Relaxed surfaces of Nb6Si2O11 (P-3m1)

Miller indices refer to the conventional cell with roughly a = 6.0 Å, c = 7.2 Å. A slab's termination, or an adsorbate's site, needn't be the most stable one. Unless it was free, the lattice is the bulk crystal's, which may come from another functional.

A (0001) slab (12 Nb, 22 O and 4 Si atoms), relaxed in r2SCAN:
38
Lattice="6.0255 0 0 -3.0128 5.2183 0 0 0 27.3209" pbc="T T F"
Si 0 3.479 7.036
O 0 1.917 7.945
O -1.353 4.26 7.945
O 1.353 4.26 7.945
O 3.013 1.739 7.998
Nb 1.408 0.813 8.972
Nb 4.617 0.813 8.972
Nb 3.013 3.592 8.972
O -1.495 2.615 10.233
O 1.495 2.615 10.233
O 0 5.206 10.233
Nb 0 1.606 11.307
Nb -1.622 4.415 11.307
Nb 1.622 4.415 11.307
O 1.663 0.96 12.491
O 4.362 0.96 12.491
O 3.013 3.298 12.491
O 0 3.479 12.665
Si 3.013 1.739 13.018
Si 0 3.479 14.303
O 3.013 1.739 14.656
O 0 1.92 14.83
O -1.35 4.258 14.83
O 1.35 4.258 14.83
Nb 1.391 0.803 16.014
Nb 4.635 0.803 16.014
Nb 3.013 3.612 16.014
O 3.013 0.013 17.088
O 1.517 2.603 17.088
O 4.508 2.603 17.088
Nb 0 1.626 18.349
Nb -1.605 4.405 18.349
Nb 1.605 4.405 18.349
O 0 3.479 19.323
O 1.66 0.958 19.376
O 4.365 0.958 19.376
O 3.013 3.301 19.376
Si 3.013 1.739 20.285
